Computed properties of CuInGeTe3Se (P1)

CuInGeTe3Se was built from AgInSnTe4 (I-4; itself a constructed crystal) by replacing 25% of the Te by Se in an ordered pattern, then replacing Ag by Cu, then replacing Sn by Ge.

Our DFT code relaxed the cell in r2SCAN, with our DFT code's soft PAW datasets, plane waves to 500 eV, Gaussian smearing of 0.1 eV. A copy was also relaxed with the hybrid HSE06 (our DFT code) and PBEsol (our DFT code).

Computing times, on virtual CPUs of a shared AMD EPYC server
Method | k-points | One run
r2SCAN (our DFT code) | 7×7×9 | 3 min on 4 CPUs
PBEsol (our DFT code) | 7×7×9 | 3.4 min on 2 CPUs
SCAN+rVV10 (VASP) | 7×7×9 | not given
DD-r2SCANH (our DFT code) | 4×4×5 | 95 s on 4 CPUs
HSE06 (our DFT code) | 7×7×9 | 2.3 min on 16 CPUs
One run is the wall time to compute the 7-atom cell from scratch, at fixed geometry with those k-points, plus any analysis of its bands, orbitals and charges, which differs between methods. One run of DD-r2SCANH (our DFT code) leaves out the run for its permittivity.

Spin-orbit coupling is left out of the properties listed below, though the crystal holds Te.

data_CuInGeTe3Se
_symmetry_space_group_name_H-M 'P1'
_symmetry_Int_Tables_number 1
_cell_length_a 5.876
_cell_length_b 5.917
_cell_length_c 7.245
_cell_angle_alpha 112.68
_cell_angle_beta 113.9
_cell_angle_gamma 90.52
loop_
_atom_site_label
_atom_site_fract_x
_atom_site_fract_y
_atom_site_fract_z
Cu1 0.9863 0.9914 0.9926
In1 0.2628 0.7443 0.5099
Ge1 0.5064 0.5045 0.9942
Se1 0.6513 0.6131 0.7643
Te1 0.4023 0.9023 0.2458
Te2 0.0924 0.1528 0.741
Te3 0.8486 0.3416 0.2522

In has 1 Se at 2.63 and 3 Te at 2.80 to 2.82 Å; Cu has 1 Se at 2.46 and 3 Te at 2.60 to 2.62 Å; Ge has 1 Se at 2.42 and 3 Te at 2.62 to 2.64 Å.

Property | r2SCAN | HSE06 | PBEsol
Band gap (eV) | 0.57 | 1.14 | 0.29
Formation energy (eV/atom) | −0.279 | −0.310 | −0.174
Volume per atom (Å³) | 29.76 | 29.83 | 28.45
Harmonic-mean electron mass (m_e) | 0.321 | 0.291 | n/a
Harmonic-mean hole mass (m_e) | 0.24 | 0.26 | n/a

At 0 K, r2SCAN finds no imaginary vibration at the zone centre.